Relaxed structures from a DFT study of an O vacancy near the interface of Al2O3 on 4H-SiC(0001)

They can include metastable forms and reference structures, such as a clean host or a free molecule. Learned potentials proposed many of the starting structures, and made any amorphous part.

A reaction's end (Al50C75H6O80Si75), relaxed in r2SCAN:
286
Lattice="11.0974 0 0 -0.4268 11.0892 0 0.2194 0.2714 24.2736" pbc="T T T"
C 8.166 0.783 0.12
C 10.315 3.065 0.217
C 7.303 3.732 0.209
C 4.27 4.423 0.172
C 6.473 6.642 0.22
C 0.427 8.193 0.204
C 5.574 9.614 0.176
C 0.046 0.076 0.291
C 5.163 1.502 0.311
C 3.418 7.498 0.274
C 8.667 8.9 0.255
C 2.577 10.462 0.285
C 2.202 2.321 0.374
C 1.281 5.221 0.375
C 9.448 5.965 0.423
Si 6.473 0.251 0.802
Si 8.594 2.506 0.789
Si 5.597 3.255 0.839
Si 4.728 6.174 0.762
Si 6.88 8.386 0.787
Si 0.447 1.825 0.882
Si 7.719 5.434 0.9
Si 1.692 7.001 0.865
Si 3.912 9.192 0.899
Si 0.861 9.882 0.883
Si 8.988 10.668 0.854
Si 3.48 1.058 0.981
Si 2.627 4.04 1
Si 10.693 4.725 1.05
Si 9.903 7.685 0.984
C 6.458 0.282 2.722
C 8.589 2.506 2.723
C 5.592 3.253 2.746
C 4.725 6.21 2.703
C 6.896 8.424 2.709
C 3.463 1.044 2.825
C 0.481 1.789 2.777
C 2.608 4.01 2.845
C 7.722 5.456 2.785
C 1.74 6.952 2.772
C 9.871 7.692 2.838
C 3.88 9.189 2.773
C 0.903 9.911 2.775
C 9.012 10.653 2.753
C 10.707 4.725 2.88
Si 1.746 0.544 3.418
Si 9.858 1.288 3.394
Si 6.882 2.013 3.365
Si 3.904 2.774 3.434
Si 8.985 4.219 3.432
Si 6.008 4.98 3.386
Si 3.037 5.744 3.413
Si 8.15 7.189 3.404
Si 5.176 7.932 3.356
Si 2.176 8.677 3.409
Si 10.288 9.426 3.418
Si 7.306 10.147 3.376
Si 4.334 10.895 3.412
Si 0.9 3.496 3.46
Si 0.049 6.463 3.458
C 1.752 0.542 5.307
C 9.861 1.287 5.295
C 6.874 2.014 5.275
C 3.895 2.762 5.317
C 0.904 3.495 5.335
C 8.998 4.228 5.318
C 6.012 4.98 5.285
C 3.036 5.727 5.307
C 0.048 6.456 5.333
C 8.15 7.195 5.296
C 5.169 7.933 5.268
C 2.179 8.673 5.302
C 10.289 9.425 5.306
C 7.301 10.148 5.278
C 4.319 10.892 5.299
Si 6.452 0.289 5.919
Si 3.463 1.033 5.93
Si 0.472 1.769 5.94
Si 8.571 2.505 5.933
Si 5.606 3.253 5.923
Si 2.614 3.996 5.938
Si 10.711 4.726 5.946
Si 7.721 5.471 5.924
Si 4.745 6.215 5.923
Si 1.756 6.95 5.942
Si 9.858 7.696 5.928
Si 6.871 8.427 5.918
Si 3.891 9.164 5.922
Si 0.901 9.904 5.933
Si 9.001 10.651 5.924
C 6.44 0.283 7.804
C 3.463 1.033 7.814
C 0.476 1.766 7.824
C 8.566 2.504 7.823
C 5.609 3.255 7.811
C 2.614 3.989 7.824
C 10.713 4.724 7.828
C 7.732 5.477 7.806
C 4.746 6.211 7.812
C 1.754 6.938 7.824
C 9.861 7.696 7.805
C 6.868 8.425 7.806
C 3.884 9.163 7.816
C 0.903 9.895 7.817
C 8.998 10.652 7.809
Si 5.179 1.522 8.444
Si 10.277 2.99 8.444
Si 4.326 4.482 8.441
Si 9.436 5.977 8.446
Si 3.461 7.436 8.449
Si 8.574 8.924 8.438
Si 10.715 11.123 8.438
Si 8.123 0.776 8.466
Si 2.189 2.263 8.452
Si 7.309 3.767 8.457
Si 1.328 5.212 8.457
Si 6.457 6.699 8.456
Si 0.47 8.167 8.45
Si 5.592 9.653 8.466
Si 2.607 10.402 8.453
C 5.17 1.54 10.315
C 10.263 2.98 10.327
C 4.326 4.475 10.338
C 9.455 5.994 10.319
C 6.465 6.689 10.346
C 3.445 7.42 10.343
C 0.479 8.154 10.347
C 8.571 8.932 10.315
C 10.719 11.109 10.321
C 8.096 0.771 10.368
C 2.191 2.268 10.368
C 7.318 3.791 10.371
C 1.328 5.192 10.359
C 5.572 9.625 10.361
C 2.605 10.412 10.362
Si 0.466 1.753 10.908
Si 8.541 2.495 10.907
Si 5.622 3.253 10.918
Si 10.693 4.721 10.941
Si 4.758 6.206 10.943
Si 3.868 9.136 10.941
Si 8.983 10.655 10.911
Si 3.491 1.058 10.958
Si 2.622 3.993 10.95
Si 7.787 5.531 11.038
Si 1.745 6.905 10.963
Si 9.854 7.719 10.962
Si 6.87 8.414 10.981
Si 0.898 9.876 10.951
Si 6.351 0.252 11.146
H 0.49 1.704 12.385
H 4.719 6.179 12.434
O 10.619 4.686 12.529
O 9.073 10.744 12.549
O 3.659 1.144 12.649
O 8.434 2.497 12.575
O 5.626 3.201 12.599
O 2.778 4.011 12.635
O 1.822 6.857 12.629
O 9.751 7.904 12.62
O 6.941 8.296 12.583
O 3.716 9.192 12.6
O 0.868 9.685 12.6
O 8.024 5.693 12.676
Al 4.206 10.772 13.415
Al 4.026 2.927 13.568
Al 8.14 7.449 13.558
Al 9.562 1.082 13.732
Al 9.377 4.162 13.653
Al 1.975 8.473 13.675
Al 10.162 9.468 13.685
Al 6.928 2.492 13.801
Al 2.539 5.434 13.928
H 5.385 7.848 14.006
O 10.32 2.654 14.141
O 10.482 11.16 14.405
O 7.916 1.049 14.541
O 5.183 2.014 14.641
O 7.771 3.829 14.63
O 8.69 8.954 14.611
O 2.706 10.145 14.575
O 3.942 4.425 14.729
O 2.816 7.088 14.745
H 5.26 7.534 14.665
O 0.45 8.773 14.779
O 2.047 1.707 14.87
Al 1.096 11.082 14.864
O 1.272 4.565 14.971
Al 0.708 2.822 15.055
O 9.791 5.272 15.052
O 5.149 10.487 15.067
O 7.669 6.852 15.247
Al 7.993 5.187 15.75
Al 6.674 11.202 15.747
Al 0.155 5.515 15.995
Al 3.822 9.632 16.035
Al 4.744 1.415 16.233
Al 8.151 8.419 16.217
Al 4.447 4.427 16.42
Al 2.823 7.186 16.501
O 10.959 2.408 16.632
Al 0.365 8.644 16.607
O 0.589 10.706 16.609
O 0.965 6.916 16.665
O 6.234 4.41 16.773
O 4.516 8.024 16.839
O 2.306 8.914 16.831
O 6.407 1.4 16.879
O 7.351 10.041 16.879
O 3.484 11.141 16.99
O 4.054 2.802 17.132
O 9.696 8.493 17.157
O 8.914 5.098 17.33
O 3.254 5.557 17.273
Al 0.238 0.966 17.564
O 0.363 4.711 17.644
Al 6.85 2.967 17.693
O 7.285 7.467 17.712
Al 10.048 3.588 17.756
Al 1.932 10.468 17.838
O 8.533 2.651 18.087
Al 5.622 7.793 18.212
O 1.858 1.123 18.366
Al 1.887 5.187 18.424
Al 8.643 6.511 18.367
O 9.658 11.238 18.538
Al 3.289 2.139 18.58
O 0.581 9.091 18.612
Al 7.118 10.331 18.671
O 5.545 9.498 18.887
Al 9.9 9.105 18.983
O 10.642 2.62 19.228
O 2.39 3.575 19.214
O 2.699 10.016 19.335
Al 9.149 1.476 19.398
O 6.16 3.47 19.359
O 9.824 7.264 19.428
O 7.37 0.829 19.543
O 4.607 1.198 19.466
O 5.354 6.471 19.518
O 8.18 9.317 19.604
O 1.693 6.455 19.687
Al 4.309 10.479 19.674
O 8.13 5.529 19.762
Al 1.781 8.439 19.826
Al 6.471 5.128 19.942
Al 1.019 2.847 20.113
Al 5.922 2.055 20.452
O 3.384 8.149 20.599
Al 9.432 6.298 20.924
O 10.201 9.715 20.937
O 1.519 1.371 21.035
Al 4.419 6.904 21.065
O 9.618 1.175 21.199
O 0.674 4.19 21.182
Al 1.503 5.823 21.431
Al 8.514 9.194 21.402
O 4.512 10.341 21.438
Al 11.155 0.271 21.486
O 1.363 9.102 21.514
O 4.422 2.559 21.6
O 3.419 5.477 21.6
O 11.021 6.852 21.737
O 8.278 7.406 21.71
O 7.205 2.344 21.789
O 6.444 5.152 21.78
O 5.726 7.889 21.855
O 9.247 4.696 22.011
Al 3.023 9.338 22.042
O 7.268 10.37 21.962
Al 2.984 1.442 22.124
Al 8.261 0.95 22.381
Al 7.655 3.962 22.518
Al -0.004 8.529 22.53
Al 5.754 9.608 22.484
Al 3.935 4.067 22.614
Al 6.881 6.791 22.567
Al 10.84 4.202 22.732
O 2.751 10.961 23.033
O 0.387 0.352 23.139
O 3.508 8.034 23.117
O 9.367 9.153 23.111
O 2.599 2.818 23.172
O 1.225 5.255 23.218
H 5.357 1.764 23.491
H 9.72 6.284 23.609

A reaction's end (Al50C75H6O80Si75), relaxed in r2SCAN:
286
Lattice="11.0974 0 0 -0.4268 11.0892 0 0.2194 0.2714 24.2736" pbc="T T T"
C 8.168 0.782 0.121
C 10.319 3.063 0.215
C 7.307 3.733 0.206
C 4.274 4.424 0.171
C 6.476 6.642 0.219
C 0.43 8.191 0.207
C 5.576 9.614 0.177
C 0.049 0.074 0.292
C 5.167 1.502 0.312
C 3.421 7.5 0.276
C 8.669 8.898 0.256
C 2.579 10.462 0.283
C 2.206 2.321 0.375
C 1.285 5.22 0.37
C 9.452 5.964 0.42
Si 6.476 0.25 0.802
Si 8.599 2.506 0.786
Si 5.601 3.256 0.837
Si 4.732 6.175 0.763
Si 6.883 8.386 0.786
Si 0.452 1.825 0.88
Si 7.723 5.436 0.896
Si 1.697 7 0.864
Si 3.915 9.193 0.9
Si 0.866 9.882 0.882
Si 8.992 10.668 0.853
Si 3.485 1.058 0.98
Si 2.632 4.04 0.998
Si 10.698 4.725 1.044
Si 9.906 7.684 0.985
C 6.465 0.284 2.723
C 8.597 2.51 2.72
C 5.6 3.257 2.746
C 4.733 6.214 2.704
C 6.903 8.427 2.709
C 3.471 1.046 2.824
C 0.49 1.791 2.775
C 2.616 4.013 2.844
C 7.729 5.461 2.783
C 1.749 6.956 2.772
C 9.878 7.694 2.838
C 3.888 9.193 2.775
C 0.913 9.913 2.774
C 9.02 10.655 2.752
C 10.716 4.729 2.875
Si 1.756 0.546 3.417
Si 9.868 1.292 3.388
Si 6.89 2.016 3.362
Si 3.912 2.777 3.433
Si 8.994 4.225 3.425
Si 6.016 4.984 3.385
Si 3.045 5.748 3.413
Si 8.157 7.194 3.404
Si 5.184 7.937 3.358
Si 2.187 8.68 3.411
Si 10.299 9.428 3.414
Si 7.314 10.151 3.375
Si 4.342 10.899 3.413
Si 0.909 3.5 3.455
Si 0.059 6.467 3.456
C 1.766 0.547 5.307
C 9.875 1.294 5.287
C 6.886 2.021 5.273
C 3.906 2.767 5.317
C 0.915 3.502 5.33
C 9.01 4.241 5.308
C 6.023 4.986 5.287
C 3.048 5.734 5.307
C 0.062 6.465 5.331
C 8.16 7.205 5.298
C 5.18 7.941 5.271
C 2.196 8.68 5.306
C 10.307 9.429 5.3
C 7.313 10.154 5.277
C 4.331 10.897 5.302
Si 6.464 0.296 5.918
Si 3.477 1.038 5.933
Si 0.486 1.776 5.933
Si 8.587 2.519 5.916
Si 5.617 3.259 5.922
Si 2.626 4.003 5.935
Si 10.723 4.736 5.939
Si 7.732 5.48 5.921
Si 4.756 6.222 5.924
Si 1.769 6.957 5.944
Si 9.871 7.703 5.926
Si 6.881 8.436 5.921
Si 3.906 9.172 5.931
Si 0.917 9.91 5.934
Si 9.021 10.655 5.91
C 6.462 0.295 7.808
C 3.48 1.039 7.821
C 0.495 1.775 7.816
C 8.589 2.526 7.797
C 5.622 3.262 7.814
C 2.628 3.998 7.819
C 10.729 4.738 7.818
C 7.745 5.488 7.803
C 4.76 6.222 7.813
C 1.77 6.95 7.826
C 9.875 7.707 7.804
C 6.879 8.438 7.813
C 3.904 9.175 7.835
C 0.924 9.903 7.821
C 9.025 10.655 7.787
Si 8.17 0.796 8.415
Si 5.194 1.532 8.446
Si 10.299 3.005 8.429
Si 7.326 3.777 8.448
Si 4.339 4.495 8.439
Si 9.45 5.987 8.442
Si 8.588 8.934 8.437
Si 10.736 11.132 8.43
Si 2.206 2.273 8.45
Si 1.342 5.222 8.451
Si 6.47 6.71 8.457
Si 3.476 7.446 8.459
Si 0.485 8.176 8.453
Si 5.611 9.667 8.486
Si 2.623 10.411 8.472
C 8.169 0.805 10.277
C 5.187 1.554 10.338
C 10.294 3.001 10.307
C 4.338 4.491 10.334
C 1.342 5.201 10.349
C 9.468 6.004 10.315
C 6.475 6.708 10.346
C 8.581 8.946 10.316
C 10.74 11.123 10.313
C 2.213 2.279 10.363
C 7.336 3.803 10.361
C 3.46 7.433 10.353
C 0.49 8.162 10.35
C 5.596 9.671 10.418
C 2.615 10.424 10.39
Si 0.485 1.767 10.902
Si 8.583 2.522 10.886
Si 5.638 3.283 10.917
Si 2.634 4.004 10.945
Si 10.71 4.734 10.939
Si 9.007 10.674 10.886
Si 6.468 0.35 11.02
Si 3.498 1.068 10.987
Si 7.798 5.544 11.031
Si 4.772 6.219 10.95
Si 1.752 6.906 10.966
Si 9.86 7.727 10.962
Si 6.882 8.429 11.005
Si 3.855 9.143 11.002
Si 0.896 9.884 10.964
H 6.845 0.978 12.341
H 0.499 1.72 12.379
H 4.739 6.191 12.441
O 10.628 4.683 12.526
H 5.167 10.766 12.519
O 9.048 10.768 12.525
O 8.502 2.55 12.558
O 5.627 3.251 12.592
O 2.781 4.021 12.628
O 1.776 6.816 12.631
O 9.732 7.902 12.616
O 6.905 8.291 12.606
O 3.508 9.084 12.648
O 0.811 9.688 12.611
O 3.601 1.178 12.678
O 8.018 5.7 12.666
Al 3.946 10.689 13.503
Al 4.05 2.952 13.557
Al 9.38 4.139 13.64
Al 8.112 7.432 13.559
Al 9.55 1.083 13.732
Al 1.934 8.422 13.663
Al 10.137 9.451 13.681
Al 6.929 2.479 13.764
Al 2.516 5.417 13.93
O 10.325 2.642 14.157
O 10.426 11.132 14.426
O 7.901 1.036 14.531
O 5.193 2.033 14.63
O 7.765 3.814 14.613
O 8.671 8.929 14.61
O 3.924 4.421 14.727
O 2.816 7.074 14.737
O 2.624 10.135 14.652
O 0.42 8.751 14.787
O 1.998 1.661 14.937
Al 1.021 11.057 14.916
O 1.255 4.548 14.983
O 9.768 5.278 15.033
Al 0.694 2.808 15.088
O 7.606 6.84 15.237
O 5.051 10.539 15.162
Al 7.967 5.175 15.733
Al 6.649 11.203 15.749
Al 0.125 5.5 15.994
Al 3.783 9.633 16.129
Al 4.735 1.366 16.203
Al 8.121 8.403 16.214
Al 4.435 4.403 16.414
Al 2.811 7.167 16.494
O 10.918 2.399 16.649
Al 0.335 8.617 16.616
O 0.53 10.671 16.645
O 0.95 6.898 16.654
O 6.222 4.4 16.766
O 4.505 8.017 16.821
O 6.39 1.389 16.887
O 2.281 8.889 16.879
O 7.333 10.032 16.87
O 4.045 2.773 17.106
O 3.421 11.155 17.054
O 9.668 8.46 17.164
O 8.902 5.097 17.314
O 3.244 5.542 17.268
Al 0.188 0.957 17.58
O 0.341 4.701 17.648
Al 6.822 2.957 17.692
O 7.268 7.457 17.709
Al 10.02 3.585 17.77
Al 1.869 10.451 17.886
O 8.504 2.654 18.106
Al 5.607 7.785 18.203
O 1.801 1.113 18.391
Al 1.877 5.166 18.418
Al 8.635 6.509 18.358
Al 3.269 2.101 18.543
O 9.604 11.228 18.543
O 0.554 9.079 18.634
Al 7.104 10.325 18.668
O 5.519 9.495 18.869
Al 9.874 9.092 18.997
O 10.617 2.612 19.239
O 2.382 3.55 19.19
Al 9.119 1.475 19.412
O 6.139 3.465 19.358
O 9.812 7.255 19.432
O 2.668 10.012 19.371
O 4.583 1.192 19.473
O 5.345 6.465 19.512
O 7.344 0.819 19.553
O 8.15 9.298 19.608
O 1.684 6.436 19.681
Al 4.288 10.478 19.67
O 8.123 5.52 19.754
Al 1.761 8.417 19.838
Al 6.463 5.121 19.935
Al 1.015 2.825 20.097
Al 5.903 2.049 20.452
O 3.367 8.131 20.603
Al 9.425 6.285 20.922
O 10.183 9.713 20.929
O 1.509 1.361 21.042
Al 4.415 6.894 21.059
O 9.604 1.167 21.206
O 0.682 4.17 21.177
Al 1.503 5.805 21.424
Al 8.502 9.185 21.405
O 4.506 10.327 21.432
Al 11.143 0.264 21.49
O 1.349 9.087 21.525
O 4.419 2.552 21.606
O 3.419 5.468 21.598
O 11.017 6.837 21.735
O 8.276 7.395 21.714
O 7.197 2.339 21.788
O 6.442 5.146 21.776
O 5.722 7.88 21.85
O 9.248 4.684 22.005
Al 3.013 9.333 22.038
O 7.261 10.36 21.971
Al 2.977 1.439 22.122
Al 8.249 0.943 22.384
Al 7.653 3.955 22.512
Al -0.01 8.508 22.539
Al 5.744 9.598 22.484
Al 3.936 4.061 22.613
Al 6.876 6.783 22.566
Al 10.844 4.19 22.724
O 2.75 10.959 23.031
O 0.384 0.347 23.141
O 3.515 8.041 23.121
O 9.367 9.144 23.112
O 2.599 2.816 23.173
O 1.228 5.249 23.214
H 5.36 1.764 23.491
H 9.723 6.283 23.606

A reaction's end (Al50C75H6O80Si75), relaxed in r2SCAN:
286
Lattice="11.0974 0 0 -0.4268 11.0892 0 0.2194 0.2714 24.2736" pbc="T T T"
C 8.173 0.77 0.12
C 10.327 3.046 0.198
C 7.316 3.724 0.201
C 4.28 4.412 0.165
C 6.481 6.632 0.221
C 0.435 8.175 0.207
C 5.582 9.603 0.176
C 0.053 0.059 0.296
C 5.173 1.49 0.305
C 3.428 7.485 0.262
C 8.676 8.886 0.257
C 2.585 10.447 0.276
C 2.213 2.306 0.369
C 1.29 5.201 0.351
C 9.456 5.952 0.411
Si 6.482 0.239 0.797
Si 8.606 2.495 0.776
Si 5.609 3.245 0.826
Si 4.737 6.163 0.754
Si 1.702 6.982 0.849
Si 6.888 8.375 0.783
Si 0.458 1.811 0.872
Si 7.729 5.425 0.89
Si 3.92 9.179 0.89
Si 0.871 9.867 0.878
Si 8.995 10.656 0.851
Si 3.491 1.044 0.971
Si 2.637 4.027 0.988
Si 10.703 4.709 1.023
Si 9.91 7.668 0.981
C 6.469 0.274 2.716
C 8.602 2.5 2.711
C 5.605 3.247 2.735
C 4.736 6.203 2.696
C 6.906 8.416 2.705
C 9.022 10.643 2.748
C 3.475 1.034 2.815
C 0.493 1.78 2.766
C 2.62 4.002 2.834
C 7.733 5.451 2.776
C 1.752 6.941 2.76
C 9.881 7.68 2.832
C 3.891 9.179 2.765
C 0.917 9.899 2.768
C 10.721 4.717 2.858
Si 6.894 2.007 3.35
Si 5.186 7.925 3.348
Si 1.758 0.535 3.405
Si 9.871 1.281 3.378
Si 3.916 2.767 3.419
Si 0.912 3.49 3.443
Si 9 4.216 3.412
Si 6.02 4.974 3.373
Si 3.049 5.736 3.402
Si 0.062 6.453 3.443
Si 8.16 7.183 3.397
Si 2.189 8.666 3.398
Si 10.302 9.416 3.403
Si 7.316 10.139 3.366
Si 4.345 10.886 3.4
C 1.764 0.537 5.294
C 9.876 1.284 5.276
C 6.888 2.012 5.26
C 3.908 2.759 5.302
C 0.917 3.493 5.32
C 9.013 4.234 5.296
C 6.026 4.979 5.273
C 3.05 5.724 5.296
C 0.062 6.454 5.32
C 8.16 7.197 5.292
C 5.182 7.931 5.261
C 2.195 8.668 5.294
C 10.307 9.417 5.287
C 7.314 10.143 5.267
C 4.331 10.887 5.288
Si 6.464 0.285 5.899
Si 3.475 1.03 5.911
Si 0.485 1.767 5.92
Si 8.589 2.513 5.899
Si 5.62 3.254 5.902
Si 2.627 3.994 5.922
Si 10.725 4.726 5.929
Si 7.734 5.472 5.91
Si 4.758 6.212 5.911
Si 1.769 6.946 5.931
Si 9.872 7.693 5.916
Si 6.88 8.427 5.913
Si 3.905 9.161 5.914
Si 0.915 9.899 5.917
Si 9.023 10.643 5.894
C 6.46 0.286 7.789
C 3.476 1.033 7.795
C 0.492 1.768 7.804
C 8.59 2.523 7.779
C 5.624 3.261 7.791
C 2.629 3.991 7.807
C 10.728 4.729 7.812
C 7.746 5.482 7.793
C 4.76 6.213 7.802
C 1.767 6.939 7.814
C 9.873 7.699 7.795
C 6.875 8.431 7.809
C 3.899 9.164 7.816
C 0.919 9.893 7.802
C 9.026 10.644 7.77
Si 8.177 0.792 8.378
Si 5.189 1.534 8.402
Si 2.204 2.267 8.432
Si 10.297 2.997 8.422
Si 7.328 3.771 8.434
Si 4.339 4.487 8.427
Si 1.342 5.212 8.442
Si 9.45 5.98 8.434
Si 3.472 7.432 8.44
Si 0.483 8.168 8.442
Si 8.586 8.927 8.428
Si 2.616 10.403 8.439
Si 10.735 11.125 8.415
Si 6.47 6.7 8.45
Si 5.599 9.657 8.468
C 8.187 0.802 10.234
C 5.191 1.553 10.28
C 2.214 2.27 10.345
C 10.289 2.99 10.308
C 7.339 3.796 10.349
C 4.34 4.48 10.324
C 1.343 5.189 10.342
C 9.468 6 10.307
C 6.475 6.7 10.341
C 3.455 7.415 10.332
C 0.489 8.156 10.341
C 8.576 8.941 10.308
C 2.603 10.418 10.345
C 10.736 11.116 10.297
C 5.572 9.664 10.422
Si 6.498 0.344 10.875
Si 3.506 1.054 10.931
Si 0.487 1.758 10.894
Si 8.573 2.508 10.883
Si 5.642 3.27 10.9
Si 2.639 3.991 10.942
Si 10.709 4.726 10.93
Si 4.771 6.21 10.939
Si 0.891 9.88 10.95
Si 9.008 10.665 10.876
Si 7.803 5.535 11.027
Si 1.747 6.895 10.957
Si 9.859 7.723 10.959
Si 6.879 8.42 11.007
Si 3.823 9.128 10.958
H 6.675 0.639 12.302
H 0.511 1.707 12.37
H 4.731 6.188 12.43
O 8.428 2.459 12.545
O 10.627 4.688 12.515
O 9.043 10.769 12.512
O 3.657 1.12 12.615
O 5.638 3.206 12.573
O 2.792 4.002 12.625
O 1.771 6.808 12.624
O 9.742 7.907 12.614
O 6.923 8.26 12.6
O 3.419 9.099 12.584
O 0.8 9.699 12.599
O 8.044 5.676 12.665
H 5.373 10.5 13.244
Al 3.864 10.67 13.447
Al 4.075 2.965 13.573
Al 9.371 4.205 13.648
Al 8.131 7.439 13.572
Al 9.521 1.102 13.718
Al 1.927 8.413 13.657
Al 10.133 9.485 13.669
Al 6.921 2.488 13.819
Al 2.516 5.417 13.935
O 10.29 2.672 14.123
O 10.407 11.159 14.421
O 7.895 1.045 14.56
O 5.218 2.06 14.647
O 7.769 3.843 14.612
O 8.696 8.93 14.617
O 3.941 4.444 14.714
O 2.806 7.086 14.732
O 2.677 10.165 14.704
O 0.448 8.832 14.794
O 1.963 1.66 14.889
Al 1.001 11.048 14.944
O 1.247 4.55 14.973
O 9.771 5.325 15.029
Al 0.664 2.808 15.059
O 7.6 6.861 15.239
O 5.08 10.689 15.61
Al 7.948 5.2 15.753
Al 7.157 0.185 15.881
Al 0.13 5.512 15.999
Al 4.833 1.307 16.224
Al 8.134 8.425 16.227
Al 3.762 9.714 16.264
Al 4.454 4.408 16.406
Al 2.812 7.194 16.495
O 10.884 2.421 16.63
O 0.948 6.927 16.626
Al 0.332 8.636 16.625
O 0.488 10.704 16.679
O 6.251 4.471 16.771
O 4.474 8.044 16.869
O 2.258 8.927 16.921
O 7.441 10.067 16.93
O 6.473 1.5 16.954
O 4.1 2.774 17.069
O 3.714 0.197 17.17
O 3.253 5.551 17.245
O 9.679 8.443 17.182
O 8.929 5.128 17.31
Al 0.13 0.998 17.607
O 0.371 4.713 17.649
Al 6.847 3.049 17.734
O 7.269 7.476 17.709
Al 10.039 3.616 17.788
Al 1.786 10.472 17.965
O 8.517 2.73 18.184
Al 5.611 7.805 18.22
Al 3.296 2.006 18.441
Al 1.927 5.13 18.419
Al 8.649 6.538 18.357
O 1.715 1.145 18.473
O 9.558 11.24 18.564
O 0.549 9.096 18.665
Al 7.142 10.343 18.712
O 5.533 9.528 18.866
Al 9.873 9.089 19.026
O 2.445 3.513 19.14
O 10.652 2.594 19.219
Al 9.119 1.511 19.445
O 6.139 3.497 19.383
O 9.832 7.257 19.445
O 2.653 10.034 19.416
O 4.602 1.191 19.485
O 5.357 6.484 19.526
O 7.362 0.832 19.596
O 8.151 9.272 19.641
O 8.13 5.538 19.747
O 1.71 6.42 19.672
Al 4.29 10.484 19.683
Al 1.772 8.4 19.846
Al 1.087 2.757 20.034
Al 6.473 5.147 19.952
Al 5.912 2.058 20.451
O 3.392 8.139 20.584
Al 9.439 6.272 20.922
O 10.191 9.718 20.936
O 1.528 1.334 21.067
O 0.733 4.117 21.143
Al 4.423 6.9 21.075
O 9.623 1.19 21.227
Al 1.516 5.771 21.405
Al 8.517 9.174 21.428
O 4.519 10.325 21.443
Al 11.152 0.267 21.499
O 1.359 9.046 21.533
O 4.439 2.547 21.618
O 3.435 5.462 21.595
O 11.034 6.81 21.731
O 8.298 7.379 21.73
O 7.207 2.342 21.796
O 6.464 5.151 21.787
O 5.742 7.882 21.855
O 9.276 4.656 21.985
Al 3.023 9.328 22.029
O 7.28 10.357 21.983
Al 3.003 1.428 22.117
Al 8.256 0.945 22.385
Al 7.674 3.953 22.508
Al 0.003 8.48 22.544
Al 5.759 9.598 22.486
Al 3.943 4.051 22.608
Al 6.89 6.781 22.572
Al 10.876 4.135 22.685
O 2.752 10.944 23.029
O 0.381 0.319 23.15
O 3.525 8.024 23.105
O 9.38 9.127 23.117
O 2.61 2.801 23.171
O 1.241 5.213 23.195
H 5.369 1.753 23.485
H 9.729 6.263 23.597
